Relaxed structures from a DFT study of these cases:
- tricarbonyl(trimethylenemethane)ruthenium adsorbed on a full inhibitor layer of acetic acid (bound by AcOH + OH* → C2H3O2* + H2O; 3.4 per nm²) on amorphous WO3 with 4.1 OH per nm² (a model of tungsten's native oxide)
- the reaction O-H* + Ru(tmm)(CO)3 → O-Ru(CO)3(tmm·H)* (Ru(tmm)(CO)3 = tricarbonyl(trimethylenemethane)ruthenium) at a full inhibitor layer of acetic acid (bound by AcOH + OH* → C2H3O2* + H2O; 3.4 per nm²) on amorphous WO3 with 4.1 OH per nm² (a model of tungsten's native oxide)
- the reaction Ru(tmm)(CO)3 → Ru(tmm)(CO)2* + CO (Ru(tmm)(CO)3 = tricarbonyl(trimethylenemethane)ruthenium) at a full inhibitor layer of acetic acid (bound by AcOH + OH* → C2H3O2* + H2O; 3.4 per nm²) on amorphous WO3 with 4.1 OH per nm² (a model of tungsten's native oxide)
- the reaction [C2H3O2]* + Ru(tmm)(CO)3 → [C2H3O2]Ru(tmm)(CO)2* + CO (Ru(tmm)(CO)3 = tricarbonyl(trimethylenemethane)ruthenium) at a full inhibitor layer of acetic acid (bound by AcOH + OH* → C2H3O2* + H2O; 3.4 per nm²) on amorphous WO3 with 4.1 OH per nm² (a model of tungsten's native oxide)
- tricarbonyl(trimethylenemethane)ruthenium adsorbed on a full inhibitor layer of acetic acid (bound by AcOH + OH* → C2H3O2* + H2O; 3.4 per nm²), less one molecule per cell, on amorphous WO3 with 4.1 OH per nm² (a model of tungsten's native oxide)
- the reaction O-H* + Ru(tmm)(CO)3 → O-Ru(CO)3(tmm·H)* (Ru(tmm)(CO)3 = tricarbonyl(trimethylenemethane)ruthenium) at a full inhibitor layer of acetic acid (bound by AcOH + OH* → C2H3O2* + H2O; 3.4 per nm²), less one molecule per cell, on amorphous WO3 with 4.1 OH per nm² (a model of tungsten's native oxide)
- the reaction Ru(tmm)(CO)3 → Ru(tmm)(CO)2* + CO (Ru(tmm)(CO)3 = tricarbonyl(trimethylenemethane)ruthenium) at a full inhibitor layer of acetic acid (bound by AcOH + OH* → C2H3O2* + H2O; 3.4 per nm²), less one molecule per cell, on amorphous WO3 with 4.1 OH per nm² (a model of tungsten's native oxide)
- the reaction [C2H3O2]* + Ru(tmm)(CO)3 → [C2H3O2]Ru(tmm)(CO)2* + CO (Ru(tmm)(CO)3 = tricarbonyl(trimethylenemethane)ruthenium) at a full inhibitor layer of acetic acid (bound by AcOH + OH* → C2H3O2* + H2O; 3.4 per nm²), less one molecule per cell, on amorphous WO3 with 4.1 OH per nm² (a model of tungsten's native oxide)

They can include metastable forms and reference structures, such as a clean host or a free molecule. Learned potentials proposed many of the starting structures, and made any amorphous part.

A slab (C15H20O82RuW24), relaxed in r2SCAN+rVV10 with the first 41 atoms held:
142
Lattice="13 0 0 -6.5 11.2583 0 0 0 30" pbc="T T F"
O 9.265 6.312 6
O 4.03 7.802 6.834
O 5.083 1.396 6.901
O 6.802 7.093 6.995
W 8.525 6.497 7.505
O 9.619 2.319 7.848
W 5.19 7.299 7.954
O -4.59 11.031 8.09
O 8.461 4.839 8.161
O -3.351 7.589 8.39
W 5.209 1.922 8.495
O -0.436 8.037 8.541
O 4.078 3.421 8.591
O 6.772 2.964 8.651
O 0 2.267 8.779
O 4.562 5.848 8.786
O 1.914 5.646 9.039
W 8.707 3.062 9.056
O 5.324 8.605 9.173
O 6.236 0.538 9.312
O -2.498 9.727 9.434
O 3.776 1.086 9.534
O 7.17 6.813 9.628
W -1.751 8.041 9.59
W 3.143 4.679 9.686
W -3.952 10.958 9.659
O -5.116 9.355 10.006
O -2.032 6.262 10.066
O 8.383 1.628 10.191
O 9.856 3.882 10.182
O 2.038 3.284 10.321
W 0.402 2.379 10.408
O 1.269 0.734 10.642
W 6.707 8.163 10.662
O -0.513 4.042 10.75
W 7.045 0.512 11.014
O 11.819 1.503 11.228
O 2.555 7.682 11.188
O 1.342 10.29 11.179
O 3.686 5.254 11.291
O -0.996 8.367 11.286
O 5.698 9.829 11.279
W -1.937 4.933 11.446
O 5.269 7.314 11.629
O 5.391 0.155 11.758
O -3.482 10.377 11.788
O 9.246 5.72 12.036
O 7.753 7.874 12.216
W 5.12 11.221 12.19
O -1.012 6.105 12.448
W 3.577 7.035 12.376
O 7.2 1.743 12.484
O 3.242 1.667 12.554
O 3.468 10.949 12.659
O 0.599 2.692 12.797
O 10.626 3.733 12.787
W 3.888 0.151 12.947
W -0.731 8.139 13.153
O 0.997 8.665 13.261
O 2.243 6.03 13.441
W 8.749 6.786 13.38
O -2.701 7.679 13.428
O 3.567 8.418 13.591
O -1.346 9.681 13.663
O 6.097 11.181 13.651
O 4.567 5.767 13.929
O 7.271 5.892 14.098
O 5.302 0.995 14.215
O 7.906 0.007 14.27
W 6.834 1.912 14.336
O 8.691 2.841 14.423
O 2.644 3.429 14.377
W 2.316 9.748 14.381
W 0.744 3.112 14.486
O 6.194 3.529 14.509
O -3.693 10.912 14.532
O 9.705 5.416 14.621
O 10.972 1.756 14.724
W 10.224 3.689 14.699
O -0.82 4.026 14.727
O -0.489 7.187 14.835
W 3.023 5.18 14.93
O -4.694 8.154 14.939
O 3.887 10.428 15.318
O 0.49 1.65 15.46
W 6.015 5.575 15.478
W 11.731 0.393 15.637
W -4.656 9.802 15.615
O 1.267 4.653 15.749
O 1.633 9.075 15.783
O 5.676 7.182 15.951
O 6.656 10.337 16.005
O 4.388 4.65 16.054
O 2.768 6.675 16.119
C -0.519 7.327 16.144
H -1.09 9.398 16.058
O 7.158 1.588 16.196
H 0.629 5.356 16.167
O 10.286 3.606 16.585
C -1.149 8.535 16.713
O 6.909 5.066 16.933
O -0.072 6.432 16.857
H -2.199 8.308 16.89
C 6.898 0.649 17.144
O -3.885 9.69 17.127
O 5.798 0.184 17.273
O 11.433 0.826 17.256
H -0.232 3.146 17.346
H 3.708 8.639 17.413
H 2.317 11.051 17.38
C 2.815 6.688 17.472
H 5.912 2.982 17.738
H -0.703 8.773 17.675
C 10.702 3.372 17.863
C 8.093 0.344 17.984
O -2.877 6.221 17.992
C 3.055 8.045 18.049
C -0.849 3.589 18.121
H -0.652 4.663 18.133
O 2.671 5.684 18.125
H 2.094 8.557 18.115
H 4.331 3.65 18.187
H 8.59 1.264 18.292
C 9.043 6.048 18.312
C 6.618 7.645 18.45
O 6.279 8.732 18.453
C 5.25 3.216 18.569
O 9.888 3.087 18.699
H 1.305 11.001 18.843
Ru 7.239 5.856 18.903
H 3.468 7.937 19.05
H 5.012 2.272 19.071
H -0.599 3.158 19.086
H 7.791 3.057 19.448
C 5.912 4.098 19.575
H 4.306 5.512 19.572
C 7.261 3.859 19.94
C 5.274 5.275 19.997
C 7.723 6.529 20.557
H 7.6 4.076 20.947
H 5.479 5.691 20.976
O 8.041 6.94 21.575

A slab (C8H14O79W24), relaxed in r2SCAN+rVV10 with the first 41 atoms held:
125
Lattice="13 0 0 -6.5 11.2583 0 0 0 27.5" pbc="T T F"
O 9.265 6.312 6
O 4.03 7.802 6.834
O 5.083 1.396 6.901
O 6.802 7.093 6.995
W 8.525 6.497 7.505
O 9.619 2.319 7.848
W 5.19 7.299 7.954
O -4.59 11.031 8.09
O 8.461 4.839 8.161
O -3.351 7.589 8.39
W 5.209 1.922 8.495
O -0.436 8.037 8.541
O 4.078 3.421 8.591
O 6.772 2.964 8.651
O 0 2.267 8.779
O 4.562 5.848 8.786
O 1.914 5.646 9.039
W 8.707 3.062 9.056
O 5.324 8.605 9.173
O 6.236 0.538 9.312
O -2.498 9.727 9.434
O 3.776 1.086 9.534
O 7.17 6.813 9.628
W -1.751 8.041 9.59
W 3.143 4.679 9.686
W -3.952 10.958 9.659
O -5.116 9.355 10.006
O -2.032 6.262 10.066
O 8.383 1.628 10.191
O 9.856 3.882 10.182
O 2.038 3.284 10.321
W 0.402 2.379 10.407
O 1.269 0.734 10.642
W 6.707 8.163 10.662
O -0.513 4.042 10.75
W 7.045 0.512 11.014
O 11.819 1.503 11.228
O 2.555 7.682 11.188
O 1.342 10.29 11.179
O 3.686 5.254 11.291
O -0.996 8.367 11.286
O 5.701 9.825 11.309
W -1.933 4.949 11.434
O 5.272 7.309 11.643
O 5.382 0.162 11.747
O -3.488 10.376 11.768
O 9.264 5.745 12.024
O 7.783 7.897 12.191
W 5.118 11.227 12.21
O -1.004 6.101 12.444
W 3.574 7.038 12.381
O 3.228 1.685 12.518
O 7.232 1.69 12.498
O 3.465 10.969 12.678
O 10.601 3.734 12.776
W 3.865 0.169 12.925
O 0.598 2.742 12.856
W -0.73 8.152 13.161
O 0.994 8.681 13.274
W 8.749 6.801 13.376
O 2.31 6.002 13.48
O -2.681 7.661 13.472
O 3.564 8.424 13.594
O -1.364 9.685 13.663
O 6.079 11.212 13.681
O 4.62 5.805 14.006
O 7.204 5.949 13.987
O 5.268 0.969 14.196
W 6.8 1.879 14.33
O 1.389 11.25 14.348
O 8.665 2.805 14.426
O 6.151 3.497 14.36
W 2.317 9.74 14.429
W 0.738 3.147 14.549
O 2.663 3.418 14.459
O -3.763 10.951 14.479
W 10.193 3.667 14.647
O 9.644 5.4 14.598
O 10.941 1.777 14.754
O -0.856 4.033 14.78
O -0.426 7.169 14.829
O -4.726 8.194 14.907
W 3.078 5.167 14.997
O 3.881 10.446 15.349
W 6.079 5.476 15.436
O 0.453 1.681 15.51
W -4.708 9.848 15.586
W 11.705 0.428 15.696
O 1.276 4.712 15.744
O 1.656 9.014 15.81
O 4.482 4.586 16.085
C -0.736 7.139 16.102
O 6.607 10.362 16.056
O 7.042 1.639 16.212
H 0.604 5.405 16.188
O 2.881 6.642 16.183
O 5.917 6.984 16.203
H -1.561 9.099 16.181
H -2.701 7.742 16.322
O 7.341 4.689 16.477
O 10.194 3.639 16.582
C -1.715 8.114 16.612
O -0.241 6.279 16.835
O -0.411 11.011 16.959
C 6.89 0.632 17.114
H 8.114 4.94 17.1
O -3.884 9.79 17.064
O 11.368 0.883 17.299
H 4.072 8.481 17.462
C 2.921 6.684 17.559
C 10.228 4.343 17.701
H -1.678 8.17 17.696
H 8.846 0.624 17.924
O 9.336 5.14 17.963
H 2.416 8.677 18.031
H -0.697 4.069 18.059
C 3.295 8.033 18.079
O 2.676 5.712 18.215
C 7.822 0.787 18.272
C -1.637 4.032 18.608
H 7.772 1.808 18.652
H 11.241 3.004 18.958
H 7.577 0.073 19.054
H 3.622 7.933 19.111
H -1.617 4.725 19.444

A slab (C15H20O82RuW24), relaxed in r2SCAN+rVV10 with the first 41 atoms held:
142
Lattice="13 0 0 -6.5 11.2583 0 0 0 30" pbc="T T F"
O 9.265 6.312 6
O 4.03 7.802 6.834
O 5.083 1.396 6.901
O 6.802 7.093 6.995
W 8.525 6.497 7.505
O 9.619 2.319 7.848
W 5.19 7.299 7.954
O -4.59 11.031 8.09
O 8.461 4.839 8.161
O -3.351 7.589 8.39
W 5.209 1.922 8.495
O -0.436 8.037 8.541
O 4.078 3.421 8.591
O 6.772 2.964 8.651
O 0 2.267 8.779
O 4.562 5.848 8.786
O 1.914 5.646 9.039
W 8.707 3.062 9.056
O 5.324 8.605 9.173
O 6.236 0.538 9.312
O -2.498 9.727 9.434
O 3.776 1.086 9.534
O 7.17 6.813 9.628
W -1.751 8.041 9.59
W 3.143 4.679 9.686
W -3.952 10.958 9.659
O -5.116 9.355 10.006
O -2.032 6.262 10.066
O 8.383 1.628 10.191
O 9.856 3.882 10.182
O 2.038 3.284 10.321
W 0.402 2.379 10.408
O 1.269 0.734 10.642
W 6.707 8.163 10.662
O -0.513 4.042 10.75
W 7.045 0.512 11.014
O 11.819 1.503 11.228
O 2.555 7.682 11.188
O 1.342 10.29 11.179
O 3.686 5.254 11.291
O -0.996 8.367 11.286
O 5.697 9.823 11.305
W -1.934 4.948 11.434
O 5.274 7.307 11.642
O 5.38 0.162 11.744
O -3.489 10.372 11.766
O 9.261 5.742 12.024
O 7.779 7.899 12.197
W 5.111 11.225 12.203
O -1.007 6.101 12.447
W 3.576 7.039 12.38
O 3.223 1.679 12.526
O 7.226 1.692 12.497
O 3.459 10.969 12.673
O 10.601 3.732 12.776
W 3.868 0.163 12.923
O 0.593 2.742 12.859
W -0.732 8.15 13.162
O 0.993 8.674 13.274
W 8.747 6.798 13.376
O 2.304 6.011 13.479
O -2.686 7.666 13.465
O 3.566 8.425 13.591
O -1.362 9.685 13.662
O 6.073 11.215 13.672
O 4.617 5.811 14.006
O 7.201 5.949 13.991
O 5.265 0.969 14.197
W 6.798 1.878 14.332
O 1.387 11.247 14.339
O 8.659 2.807 14.423
O 2.655 3.43 14.446
O 6.145 3.495 14.367
W 2.315 9.737 14.427
O -3.758 10.928 14.478
W 0.735 3.14 14.553
W 10.189 3.667 14.648
O 9.644 5.399 14.601
O 10.93 1.772 14.758
O -0.86 4.024 14.784
O -0.44 7.178 14.837
O -4.711 8.177 14.933
W 3.068 5.176 14.992
O 3.881 10.441 15.342
W 6.074 5.475 15.438
O 0.447 1.668 15.506
W -4.706 9.838 15.586
W 11.702 0.425 15.688
O 1.27 4.707 15.75
O 1.656 9.014 15.81
O 6.608 10.334 16.014
O 4.473 4.592 16.081
C -0.756 7.138 16.11
H -1.641 9.077 16.136
O 7.039 1.62 16.21
H 0.596 5.392 16.192
O 2.868 6.642 16.185
O 5.92 6.981 16.212
H -2.726 7.691 16.426
O 7.333 4.68 16.477
O 10.19 3.623 16.58
C -1.737 8.113 16.627
O 3.33 1.786 16.822
O -0.267 6.273 16.838
O -0.448 10.987 16.895
C 6.857 0.596 17.094
H 8.107 4.917 17.104
O -3.924 9.828 17.117
O 11.375 0.854 17.299
H 4.031 8.495 17.459
C 4.142 2.06 17.554
C 2.924 6.67 17.563
C 10.228 4.317 17.705
H -1.632 8.232 17.702
H 8.786 0.746 17.966
O 9.334 5.116 17.966
H -0.702 3.992 18.061
C 3.285 8.018 18.093
H 2.389 8.642 18.084
O 2.701 5.686 18.208
C 7.741 0.735 18.287
H 6.701 8.342 18.427
C -1.642 3.996 18.611
H 7.537 1.696 18.765
H 11.215 2.978 18.983
H -4.1 7.309 19.026
H 1.057 11.185 18.987
C 1.493 0.624 19.09
O 0.974 1.652 19.108
H 3.647 7.909 19.112
Ru -4.242 10.162 19.229
C 6.826 9.009 19.275
H -1.602 4.701 19.436
H 5.964 9.609 19.543
C -2.503 10.722 19.713
C -4.041 8.005 19.855
O -1.472 11.032 20.119
C 7.779 8.679 20.282
H -3.255 7.822 20.577
C -4.967 9.753 21.215
H -5.799 10.375 21.525
H -4.189 9.618 21.957

A slab (C14H20O81RuW24), relaxed in r2SCAN+rVV10 with the first 41 atoms held:
140
Lattice="13 0 0 -6.5 11.2583 0 0 0 30" pbc="T T F"
O 9.265 6.312 6
O 4.03 7.802 6.834
O 5.083 1.396 6.901
O 6.802 7.093 6.995
W 8.525 6.497 7.505
O 9.619 2.319 7.848
W 5.19 7.299 7.954
O -4.59 11.031 8.09
O 8.461 4.839 8.161
O -3.351 7.589 8.39
W 5.209 1.922 8.495
O -0.436 8.037 8.541
O 4.078 3.421 8.591
O 6.772 2.964 8.651
O 0 2.267 8.779
O 4.562 5.848 8.786
O 1.914 5.646 9.039
W 8.707 3.062 9.056
O 5.324 8.605 9.173
O 6.236 0.538 9.312
O -2.498 9.727 9.434
O 3.776 1.086 9.534
O 7.17 6.813 9.628
W -1.751 8.041 9.59
W 3.143 4.679 9.686
W -3.952 10.958 9.659
O -5.116 9.355 10.006
O -2.032 6.262 10.066
O 8.383 1.628 10.191
O 9.856 3.882 10.182
O 2.038 3.284 10.321
W 0.402 2.379 10.408
O 1.269 0.734 10.642
W 6.707 8.163 10.662
O -0.513 4.042 10.75
W 7.045 0.512 11.014
O 11.819 1.503 11.228
O 2.555 7.682 11.188
O 1.342 10.29 11.179
O 3.686 5.254 11.291
O -0.996 8.367 11.286
O 5.698 9.823 11.309
W -1.934 4.947 11.437
O 5.271 7.308 11.644
O 5.38 0.164 11.742
O -3.488 10.377 11.764
O 9.258 5.737 12.019
O 7.779 7.897 12.193
W 5.108 11.225 12.203
O -1.007 6.1 12.447
W 3.574 7.038 12.382
O 3.222 1.69 12.511
O 7.23 1.694 12.495
O 3.456 10.969 12.674
O 10.603 3.736 12.785
W 3.866 0.177 12.916
O 0.596 2.752 12.873
W -0.737 8.156 13.162
O 0.99 8.678 13.278
W 8.747 6.794 13.371
O 2.311 5.996 13.48
O -2.688 7.667 13.453
O 3.558 8.422 13.596
O -1.368 9.69 13.664
O 6.067 11.225 13.674
O 4.62 5.81 14.013
O 7.199 5.955 13.99
O 5.261 0.981 14.183
W 6.795 1.889 14.329
O 1.384 11.25 14.34
O 8.658 2.812 14.435
O 6.146 3.506 14.361
W 2.308 9.739 14.43
O 2.661 3.414 14.481
O -3.771 10.95 14.466
W 0.737 3.142 14.567
O 9.644 5.407 14.598
W 10.188 3.673 14.66
O 10.923 1.777 14.78
O -0.863 4.021 14.8
O -0.447 7.181 14.836
O -4.708 8.182 14.917
W 3.074 5.171 15.003
O 3.877 10.442 15.343
W 6.075 5.481 15.441
O 0.447 1.664 15.511
W -4.707 9.843 15.566
W 11.701 0.423 15.693
O 1.267 4.723 15.744
O 1.645 9.026 15.818
O 6.605 10.326 16.003
O 4.481 4.595 16.093
C -0.762 7.14 16.109
O 7.012 1.615 16.206
H 0.594 5.41 16.188
O 2.879 6.651 16.179
O 5.929 6.988 16.216
H -1.631 9.083 16.164
H -2.737 7.701 16.369
O 7.343 4.685 16.473
O 10.182 3.654 16.591
C -1.753 8.105 16.621
O -0.264 6.281 16.838
O -0.598 11.042 16.865
C 6.794 0.563 17.052
H 8.109 4.956 17.092
O -3.907 9.839 17.086
O 11.385 0.836 17.312
H 4.066 8.513 17.404
C 2.938 6.702 17.557
C 10.214 4.353 17.716
H -1.686 8.189 17.703
H 8.784 0.493 17.787
O 9.342 5.181 17.954
H -0.722 4.132 18.14
C 3.334 8.049 18.063
H 2.446 8.684 18.079
C 7.766 0.553 18.183
O 2.689 5.737 18.219
H 6.669 8.662 18.5
O 1.19 1.999 18.639
C -1.681 4.002 18.642
H 7.69 1.494 18.731
C 1.634 0.944 18.763
H 1.059 10.98 18.849
H 11.243 2.94 18.886
H 3.725 7.945 19.072
Ru -4.21 10.469 19.129
H -4.195 7.612 19.251
C 6.805 9.414 19.271
H -1.723 4.615 19.537
H 5.965 10.075 19.45
C -2.465 11.027 19.585
O 5.06 0.113 19.981
C -4.117 8.391 20.001
C -5.271 9.161 20.326
H -3.351 8.258 20.755
C -4.983 10.324 21.135
H -5.791 11.012 21.354
H -4.222 10.243 21.902

A slab (C8H14O79W24), relaxed in r2SCAN+rVV10 with the first 41 atoms held:
125
Lattice="13 0 0 -6.5 11.2583 0 0 0 27.5" pbc="T T F"
O 9.265 6.312 6
O 4.03 7.802 6.834
O 5.083 1.396 6.901
O 6.802 7.093 6.995
W 8.525 6.497 7.505
O 9.619 2.319 7.848
W 5.19 7.299 7.954
O -4.59 11.031 8.09
O 8.461 4.839 8.161
O -3.351 7.589 8.39
W 5.209 1.922 8.495
O -0.436 8.037 8.541
O 4.078 3.421 8.591
O 6.772 2.964 8.651
O 0 2.267 8.779
O 4.562 5.848 8.786
O 1.914 5.646 9.039
W 8.707 3.062 9.056
O 5.324 8.605 9.173
O 6.236 0.538 9.312
O -2.498 9.727 9.434
O 3.776 1.086 9.534
O 7.17 6.813 9.628
W -1.751 8.041 9.59
W 3.143 4.679 9.686
W -3.952 10.958 9.659
O -5.116 9.355 10.006
O -2.032 6.262 10.066
O 8.383 1.628 10.191
O 9.856 3.882 10.182
O 2.038 3.284 10.321
W 0.402 2.379 10.407
O 1.269 0.734 10.642
W 6.707 8.163 10.662
O -0.513 4.042 10.75
W 7.045 0.512 11.014
O 11.819 1.503 11.228
O 2.555 7.682 11.188
O 1.342 10.29 11.179
O 3.686 5.254 11.291
O -0.996 8.367 11.286
O 5.694 9.828 11.302
W -1.937 4.942 11.441
O 5.267 7.308 11.642
O 5.394 0.177 11.76
O -3.477 10.375 11.77
O 9.253 5.761 11.986
O 7.764 7.899 12.19
W 5.118 11.228 12.206
W 3.574 7.035 12.379
O 3.239 1.677 12.535
O 7.244 1.717 12.508
O -1.01 6.099 12.457
O 3.464 10.968 12.681
O 0.613 2.707 12.811
O 10.566 3.73 12.761
W 3.867 0.157 12.937
W -0.73 8.149 13.163
O 0.994 8.68 13.29
W 8.757 6.795 13.361
O -2.692 7.683 13.437
O 2.302 6.014 13.481
O 3.569 8.428 13.592
O -1.358 9.692 13.656
O 6.084 11.204 13.675
O 4.609 5.793 13.995
O 7.206 5.935 13.975
O 5.281 0.956 14.213
W 6.809 1.88 14.316
O 6.146 3.486 14.315
O 7.91 0.002 14.353
O 2.647 3.42 14.424
W 2.345 9.749 14.426
W 0.735 3.141 14.501
O 9.627 5.404 14.535
O -3.746 10.933 14.492
O 8.655 2.797 14.565
W 10.199 3.687 14.675
O -0.842 4.047 14.695
O 10.951 1.788 14.757
O -0.501 7.219 14.864
O 8.261 8.184 14.881
W 3.057 5.161 14.999
O 3.902 10.456 15.346
W 6.057 5.518 15.401
O 0.46 1.686 15.483
W -4.69 9.816 15.59
W 11.733 0.442 15.689
O 1.26 4.687 15.743
O 1.687 9.025 15.814
O 4.455 4.579 16.057
O 5.865 7.037 16.142
H -1.18 9.363 16.14
O 6.642 10.375 16.064
H 0.616 5.397 16.182
O 2.851 6.628 16.194
C -0.529 7.312 16.175
O 6.927 1.608 16.251
O 10.321 3.817 16.554
O 7.179 4.711 16.557
C -1.153 8.499 16.8
O -0.089 6.394 16.865
H 7.519 3.88 17.078
H -2.173 8.214 17.067
O -3.837 9.717 17.053
O 11.391 0.889 17.293
C 7.644 1.661 17.347
O -3.052 5.862 17.387
H 4.084 8.453 17.462
C -2.604 4.765 17.552
C 2.946 6.65 17.568
H 0.891 10.81 17.601
H 9.059 0.144 17.663
H -0.631 8.731 17.726
O 7.972 2.735 17.845
C 8.027 0.357 17.958
C 3.321 7.996 18.092
H 2.438 8.635 18.064
O 2.742 5.666 18.219
H -0.869 4.079 18.521
C -1.925 4.229 18.76
H 8.011 0.439 19.043
H 10.657 3.256 19.016
H 3.668 7.892 19.117
H -2.016 4.933 19.583

A slab (C15H20O82RuW24), relaxed in r2SCAN+rVV10 with the first 41 atoms held:
142
Lattice="13 0 0 -6.5 11.2583 0 0 0 30" pbc="T T F"
O 9.265 6.312 6
O 4.03 7.802 6.834
O 5.083 1.396 6.901
O 6.802 7.093 6.995
W 8.525 6.497 7.505
O 9.619 2.319 7.848
W 5.19 7.299 7.954
O -4.59 11.031 8.09
O 8.461 4.839 8.161
O -3.351 7.589 8.39
W 5.209 1.922 8.495
O -0.436 8.037 8.541
O 4.078 3.421 8.591
O 6.772 2.964 8.651
O 0 2.267 8.779
O 4.562 5.848 8.786
O 1.914 5.646 9.039
W 8.707 3.062 9.056
O 5.324 8.605 9.173
O 6.236 0.538 9.312
O -2.498 9.727 9.434
O 3.776 1.086 9.534
O 7.17 6.813 9.628
W -1.751 8.041 9.59
W 3.143 4.679 9.686
W -3.952 10.958 9.659
O -5.116 9.355 10.006
O -2.032 6.262 10.066
O 8.383 1.628 10.191
O 9.856 3.882 10.182
O 2.038 3.284 10.321
W 0.402 2.379 10.408
O 1.269 0.734 10.642
W 6.707 8.163 10.662
O -0.513 4.042 10.75
W 7.045 0.512 11.014
O 11.819 1.503 11.228
O 2.555 7.682 11.188
O 1.342 10.29 11.179
O 3.686 5.254 11.291
O -0.996 8.367 11.286
O 5.693 9.827 11.301
W -1.937 4.947 11.439
O 5.27 7.307 11.642
O 5.396 0.176 11.758
O -3.473 10.383 11.757
O 9.26 5.767 12.006
O 7.768 7.904 12.198
W 5.116 11.226 12.208
W 3.574 7.035 12.379
O 3.25 1.695 12.507
O 7.249 1.71 12.511
O -1.01 6.097 12.453
O 3.461 10.966 12.683
O 0.619 2.686 12.801
O 10.546 3.731 12.763
W 3.863 0.173 12.924
W -0.726 8.163 13.164
O 0.996 8.693 13.282
W 8.758 6.808 13.374
O -2.683 7.685 13.447
O 2.296 6.027 13.486
O 3.573 8.43 13.588
O -1.361 9.701 13.657
O 6.08 11.196 13.675
O 4.603 5.785 13.989
O 7.214 5.941 13.985
O 5.272 0.963 14.21
W 6.81 1.875 14.32
O 6.153 3.484 14.315
O 7.911 0.002 14.363
O 2.644 3.43 14.404
W 2.354 9.751 14.426
O -3.784 10.955 14.446
W 0.736 3.133 14.489
O 8.657 2.804 14.569
O 9.641 5.409 14.566
O 10.952 1.785 14.743
W 10.208 3.685 14.662
O -0.832 4.053 14.662
O -0.482 7.222 14.853
O -4.712 8.198 14.917
W 3.048 5.165 14.998
O 3.903 10.453 15.347
W 6.049 5.507 15.397
O 0.444 1.691 15.482
W -4.681 9.851 15.592
W 11.728 0.445 15.699
O 1.254 4.671 15.746
O 1.694 9.01 15.806
O 4.446 4.566 16.05
O 5.841 7.027 16.127
H -1.217 9.336 16.123
O 6.651 10.404 16.077
H 0.585 5.353 16.168
O 2.841 6.61 16.216
C -0.58 7.28 16.163
O 6.918 1.6 16.25
O 10.382 3.761 16.552
O 7.172 4.712 16.56
O -0.213 6.325 16.846
C -1.176 8.48 16.791
H 7.577 3.898 17.042
O -3.757 9.835 17.014
H -2.189 8.217 17.106
C 3.46 1.772 17.177
O 11.364 0.906 17.293
C 7.65 1.645 17.34
H 1.351 10.777 17.346
C 2.933 6.596 17.595
C -2.527 4.472 17.68
H 4.291 8.226 17.661
H -0.623 8.72 17.697
O 4.362 1.698 17.846
O 8.077 2.71 17.774
O 9.673 5.372 17.862
H 2.604 8.66 17.92
C 7.862 0.352 18.045
H -0.524 3.897 18.046
C 3.365 7.912 18.145
O 2.696 5.6 18.216
O 7.082 8.464 18.422
H 8.79 0.386 18.612
C -1.454 4.022 18.6
H 7.031 0.217 18.745
C 7.875 7.707 18.784
H -1.727 3.039 18.992
H 3.504 7.822 19.219
H -1.331 4.733 19.412
H 7.379 4.106 19.671
Ru 8.984 6.467 19.653
C -2.527 7.593 19.904
C 7.275 5.077 20.139
H 6.299 5.541 20.079
O -1.672 8.322 20.165
H 9.585 3.882 20.751
C 9.455 4.871 21.179
C 8.138 5.416 21.22
C 8.097 6.812 21.585
H 7.142 7.323 21.559
H -2.833 5.16 21.941
H 8.791 7.168 22.337
